Relaxed crystal structures

MgGa16Sn8O40 (Pm), no spin, relaxed in r2SCAN:
{"group": "Pm", "cell": {"a": 9.936, "b": 10.242, "c": 7.511, "beta": 90.17}, "sites": [["Mg", "1a", 0.787, 0, 0.9833], ["Sn", "1a", -0.0031, 0, 0.2185], ["Sn", "1a", 0.7996, 0, 0.5161], ["Sn", "1a", 0.3203, 0, 0.2494], ["Sn", "1a", 0.3128, 0, 0.7503], ["Sn", "1b", 0.1842, 0.5, -0.0016], ["Sn", "1b", 0.1873, 0.5, 0.4983], ["Sn", "1b", 0.6889, 0.5, 0.2504], ["Sn", "1b", 0.6894, 0.5, 0.7522], ["O", "1a", 0.2365, 0, 0.0029], ["O", "1a", 0.2378, 0, 0.4962], ["O", "1a", 0.7682, 0, 0.2493], ["O", "1a", 0.7105, 0, 0.75], ["O", "1b", 0.7665, 0.5, 0.0017], ["O", "1b", 0.7679, 0.5, 0.5014], ["O", "1b", 0.2664, 0.5, 0.2477], ["O", "1b", 0.2656, 0.5, 0.7496], ["Ga", "2c", 0.1377, 0.2023, -0.0092], ["Ga", "2c", 0.1363, 0.1965, 0.5023], ["Ga", "2c", 0.8609, 0.2995, 0.0006], ["Ga", "2c", 0.8637, 0.3074, 0.5036], ["Ga", "2c", 0.6395, 0.1987, 0.2467], ["Ga", "2c", 0.6328, 0.192, 0.7545], ["Ga", "2c", 0.3657, 0.3072, 0.2498], ["Ga", "2c", 0.3676, 0.3105, 0.7484], ["O", "2c", 0.0422, 0.3629, -0.0054], ["O", "2c", 0.0461, 0.3619, 0.4992], ["O", "2c", 0.9571, 0.1323, 0.0048], ["O", "2c", 0.9511, 0.1372, 0.5091], ["O", "2c", 0.5459, 0.3639, 0.2513], ["O", "2c", 0.5477, 0.3628, 0.7485], ["O", "2c", 0.4585, 0.139, 0.2471], ["O", "2c", 0.4506, 0.1404, 0.7525], ["O", "2c", 0.3062, 0.3237, -0.0045], ["O", "2c", 0.3086, 0.3247, 0.502], ["O", "2c", 0.6935, 0.1854, 0.0016], ["O", "2c", 0.6892, 0.1784, 0.4985], ["O", "2c", 0.8097, 0.3232, 0.2534], ["O", "2c", 0.8085, 0.3223, 0.7498], ["O", "2c", 0.1978, 0.187, 0.2496], ["O", "2c", 0.1901, 0.1742, 0.7474]]}
